Relaxed crystal structures

CaCl2 (Fm-3m), relaxed in r2SCAN:
{"group": "Fm-3m", "cell": {"a": 6.7}, "sites": [["Ca", "4a", 0, 0, 0], ["Cl", "8c", 0.25, 0.25, 0.25]]}

SrI2 (Fm-3m), relaxed in r2SCAN:
{"group": "Fm-3m", "cell": {"a": 8.039}, "sites": [["Sr", "4a", 0, 0, 0], ["I", "8c", 0.25, 0.25, 0.25]]}

CaCl2 (Fm-3m), relaxed in r2SCANh:
{"group": "Fm-3m", "cell": {"a": 6.699}, "sites": [["Ca", "4a", 0, 0, 0], ["Cl", "8c", 0.25, 0.25, 0.25]]}

SrBr2 (Pbca), relaxed in r2SCAN:
{"group": "Pbca", "cell": {"a": 14.448, "b": 7.66, "c": 7.369}, "sites": [["Sr", "8c", 0.112, 0.4554, 0.2694], ["Br", "8c", 0.2036, 0.1117, 0.1504], ["Br", "8c", 0.9704, 0.2643, 0.0017]]}
